Relaxed structures: I4/m Ti5Te4(110) on Cmcm ZrSi2(001)

2 cells of Ti5Te4(110) on 2 of ZrSi2(001), with [1-1-1] along [100]; the film is strained by +2.4% and −0.7% in the plane and −0.4% along its normal. The learned potential PET-MAD placed the film on the substrate, for up to three pairs of terminations. DFT then relaxed up to 6 Å on each side of the interface, with the rest of the substrate held and the rest of the film rigid, and the same atoms of each slab alone.

The interface (28 Si, 16 Te, 20 Ti and 14 Zr atoms), relaxed in r2SCAN+rVV10:
78
Lattice="-7.3641 0 0 1.841 -7.4057 0 0 0 40.32" pbc="T T F"
Si -5.519 -0.525 7.448
Si -1.837 -0.525 7.448
Zr -5.522 -5.863 7.69
Zr -1.84 -5.863 7.69
Si -3.679 -3.786 7.758
Si 0.004 -3.786 7.758
Si -3.681 -6.678 9.444
Si 0.001 -6.678 9.444
Si -5.521 -3.703 9.403
Si -1.839 -3.703 9.403
Zr -3.681 -1.543 9.369
Zr 0.001 -1.543 9.369
Zr -5.523 -5.837 11.284
Zr -1.841 -5.837 11.284
Si -3.679 -3.694 11.302
Si 0.003 -3.694 11.302
Si -5.522 -0.804 11.26
Si -1.84 -0.804 11.26
Si -3.682 -6.635 13.097
Si 0 -6.635 13.097
Si -5.523 -3.702 13.097
Si -1.841 -3.702 13.097
Zr -3.682 -1.566 13.097
Zr 0 -1.566 13.097
Zr -1.84 -5.855 14.913
Si -3.687 -3.702 14.927
Si 0 -3.701 14.94
Si -5.524 -0.751 14.941
Si -1.845 -0.769 14.929
Zr -5.522 -5.861 14.955
Si -0.023 -6.69 16.792
Si -3.645 -6.608 16.773
Si -5.505 -3.686 16.841
Si -1.874 -3.724 16.796
Zr -3.681 -1.533 16.771
Zr -0.015 -1.541 16.764
Si -0.044 -3.757 18.434
Zr -5.509 -5.874 18.522
Zr -1.801 -5.876 18.615
Si -3.614 -3.683 18.596
Si -5.569 -0.657 18.614
Si -1.804 -0.66 18.726
Ti -3.822 -1.447 20.166
Te -6 -3.054 20.995
Ti -3.559 -4.331 21.098
Te -5.059 -6.733 21.198
Te -1.292 -5.901 21.643
Te -2.022 -2.168 21.986
Ti 1.102 -5.054 22.989
Ti -6.945 -1.417 23
Ti -3.506 -6.367 23.408
Ti -4.446 -2.766 23.392
Ti -1.841 -4.171 23.839
Ti -2.839 -0.225 23.811
Te 1.487 -6.996 24.963
Te 0.57 -3.315 25.02
Ti -4.424 -4.687 25.601
Ti -5.345 -0.984 25.601
Te -2.005 -6.042 25.814
Te -2.925 -2.339 25.814
Te -5.526 -4.977 28.135
Te -6.447 -1.274 28.135
Ti -3.109 -6.332 28.35
Ti -4.029 -2.629 28.35
Te -1.631 -3.974 28.944
Te -2.551 -0.271 28.944
Ti 1.7 -6.985 30.113
Ti 0.78 -3.282 30.113
Ti -3.957 -4.576 30.48
Ti -4.878 -0.873 30.48
Ti -1.33 -5.87 30.988
Ti -2.251 -2.167 30.988
Te 1.071 -5.177 32.175
Te 0.151 -1.474 32.175
Ti -3.889 -6.528 32.419
Ti -4.809 -2.825 32.419
Te -2.462 -4.192 32.952
Te -3.383 -0.489 32.952

The slab of Cmcm ZrSi2(001) alone (28 Si and 14 Zr atoms), relaxed in r2SCAN+rVV10:
42
Lattice="-7.3641 0 0 1.841 -7.4057 0 0 0 25.6" pbc="T T F"
Si -5.519 -0.525 7.151
Si -1.837 -0.525 7.151
Zr -5.522 -5.863 7.392
Zr -1.84 -5.863 7.392
Si -3.679 -3.786 7.46
Si 0.004 -3.786 7.46
Si -3.681 -6.678 9.147
Si 0.001 -6.678 9.147
Si -5.521 -3.703 9.105
Si -1.839 -3.703 9.105
Zr -3.681 -1.543 9.071
Zr 0.001 -1.543 9.071
Zr -5.523 -5.837 10.987
Zr -1.841 -5.837 10.987
Si -3.679 -3.694 11.004
Si 0.003 -3.694 11.004
Si -5.522 -0.804 10.963
Si -1.84 -0.804 10.963
Si -3.682 -6.635 12.799
Si 0 -6.635 12.799
Si -5.523 -3.702 12.799
Si -1.841 -3.702 12.799
Zr -3.682 -1.566 12.799
Zr 0 -1.566 12.799
Zr -5.527 -5.85 14.622
Zr -1.845 -5.85 14.622
Si -3.689 -3.69 14.646
Si -0.006 -3.69 14.646
Si -5.527 -0.758 14.656
Si -1.845 -0.758 14.656
Si -3.689 -6.627 16.46
Si -0.007 -6.627 16.46
Si -5.532 -3.701 16.548
Si -1.85 -3.701 16.548
Zr -3.685 -1.511 16.527
Zr -0.003 -1.511 16.527
Zr -5.538 -5.885 18.231
Zr -1.856 -5.885 18.231
Si -3.689 -3.752 18.2
Si -0.007 -3.752 18.2
Si -5.544 -0.522 18.421
Si -1.862 -0.522 18.421

The strained slab of I4/m Ti5Te4(110) alone (16 Te and 20 Ti atoms), relaxed in r2SCAN+rVV10:
36
Lattice="-7.3641 0 0 1.841 -7.4057 0 0 0 25.6" pbc="T T F"
Te -5.021 -6.81 6.815
Te -5.944 -3.109 6.817
Ti -3.58 -4.486 7.368
Ti -4.502 -0.787 7.369
Te -1.211 -5.842 7.609
Te -2.13 -2.137 7.609
Ti 1.174 -5.149 8.773
Ti 0.254 -1.44 8.772
Ti -3.535 -6.441 9.277
Ti -4.455 -2.738 9.277
Ti -1.84 -4.029 9.659
Ti -2.758 -0.325 9.66
Te 1.495 -7.038 10.801
Te 0.575 -3.335 10.797
Ti -4.409 -4.687 11.429
Ti -5.329 -0.984 11.429
Te -1.989 -6.042 11.642
Te -2.91 -2.339 11.642
Te -5.511 -4.977 13.963
Te -6.431 -1.274 13.963
Ti -3.093 -6.332 14.178
Ti -4.014 -2.629 14.178
Te -1.615 -3.974 14.772
Te -2.536 -0.271 14.772
Ti 1.715 -6.985 15.941
Ti 0.795 -3.282 15.941
Ti -3.942 -4.576 16.308
Ti -4.862 -0.874 16.308
Ti -1.315 -5.87 16.816
Ti -2.235 -2.167 16.816
Te 1.086 -5.177 18.003
Te 0.166 -1.474 18.003
Ti -3.874 -6.528 18.247
Ti -4.794 -2.825 18.247
Te -2.447 -4.192 18.78
Te -3.367 -0.489 18.78
